Relaxed surfaces of SrCu2Sn2 (C2/m)

Miller indices refer to the conventional cell with roughly a = 11.5 Å, b = 4.3 Å, c = 4.8 Å, beta = 106.5°. A slab's termination, or an adsorbate's site, needn't be the most stable one. Unless it was free, the lattice is the bulk crystal's, which may come from another functional.

A (20-1) slab (8 Cu, 8 Sn and 4 Sr atoms), relaxed in RPBE:
20
Lattice="4.3987 0 0 0 12.6538 0 0 0 23.9807" pbc="T T F"
Sr 0 12.491 7.958
Sn 2.199 10.026 8.657
Sn 0 3.601 9.058
Cu 2.199 2.139 9.306
Cu 0 8.72 9.289
Cu 2.199 8.004 10.426
Sn 2.199 12.485 10.618
Cu 0 1.441 10.663
Sn 0 6.471 10.828
Sr 2.199 3.804 11.997
Sr 0 10.165 11.984
Sn 2.199 7.498 13.153
Cu 2.199 12.528 13.318
Sn 0 1.484 13.362
Cu 0 5.965 13.555
Cu 2.199 5.249 14.692
Cu 0 11.83 14.675
Sn 2.199 10.368 14.923
Sn 0 3.943 15.323
Sr 2.199 1.478 16.023

A (20-1) slab with S added as an adsorbate (16 Cu, 1 S, 16 Sn and 8 Sr atoms), relaxed in RPBE with the first 22 atoms held:
41
Lattice="8.7974 0 0 0 12.6538 0 0 0 23.9807" pbc="T T F"
Sr 0 12.491 6.708
Sr 4.399 12.491 6.708
Sn 2.199 10.026 7.407
Sn 6.598 10.026 7.407
Sn 0 3.601 7.808
Sn 4.399 3.601 7.808
Cu 0 8.72 8.039
Cu 4.399 8.72 8.039
Cu 2.199 2.139 8.056
Cu 6.598 2.139 8.056
Cu 2.199 8.004 9.176
Cu 6.598 8.004 9.176
Cu 0 1.441 9.413
Cu 4.399 1.441 9.413
Sn 2.199 12.485 9.368
Sn 6.598 12.485 9.368
Sn 0 6.471 9.578
Sn 4.399 6.471 9.578
Sr 2.199 3.804 10.747
Sr 6.598 3.804 10.747
Sr 0 10.165 10.734
Sr 4.399 10.165 10.734
Sn 2.203 7.546 11.927
Sn 6.595 7.546 11.926
Sn 0 1.374 12.104
Cu 2.207 12.504 12.099
Cu 6.591 12.505 12.098
Sn 4.399 1.466 12.186
Cu 0 6.01 12.261
Cu 4.4 6 12.288
Cu 2.207 5.291 13.431
Cu 6.591 5.291 13.431
Cu 4.399 11.743 13.371
Sn 2.181 10.257 13.576
Sn 6.617 10.257 13.576
Cu 0.001 11.846 13.758
Sn 0 3.934 13.888
Sn 4.399 3.943 14.029
Sr 2.092 1.486 14.973
Sr 6.706 1.486 14.972
S 0 12.567 15.951

A (20-1) slab with S added as an adsorbate (16 Cu, 1 S, 16 Sn and 8 Sr atoms), relaxed in RPBE with the first 22 atoms held:
41
Lattice="8.7974 0 0 0 12.6538 0 0 0 23.9807" pbc="T T F"
Sr 0 12.491 6.708
Sr 4.399 12.491 6.708
Sn 2.199 10.026 7.407
Sn 6.598 10.026 7.407
Sn 0 3.601 7.808
Sn 4.399 3.601 7.808
Cu 0 8.72 8.039
Cu 4.399 8.72 8.039
Cu 2.199 2.139 8.056
Cu 6.598 2.139 8.056
Cu 2.199 8.004 9.176
Cu 6.598 8.004 9.176
Cu 0 1.441 9.413
Cu 4.399 1.441 9.413
Sn 2.199 12.485 9.368
Sn 6.598 12.485 9.368
Sn 0 6.471 9.578
Sn 4.399 6.471 9.578
Sr 2.199 3.804 10.747
Sr 6.598 3.804 10.747
Sr 0 10.165 10.734
Sr 4.399 10.165 10.734
Sn 2.238 7.561 11.931
Sn 6.559 7.561 11.931
Sn 0 1.463 12.119
Sn 4.399 1.476 12.143
Cu 2.201 12.524 12.088
Cu 6.597 12.524 12.088
Cu 4.399 5.985 12.292
Cu 0 6.15 12.301
Cu 2.215 5.309 13.427
Cu 6.582 5.309 13.427
Cu 0 11.777 13.393
Cu 4.399 11.817 13.431
Sn 2.217 10.328 13.657
Sn 6.58 10.328 13.657
Sn 0 3.996 13.918
Sn 4.399 3.926 14.019
Sr 2.17 1.456 14.915
Sr 6.627 1.456 14.915
S 0 2.797 16.189
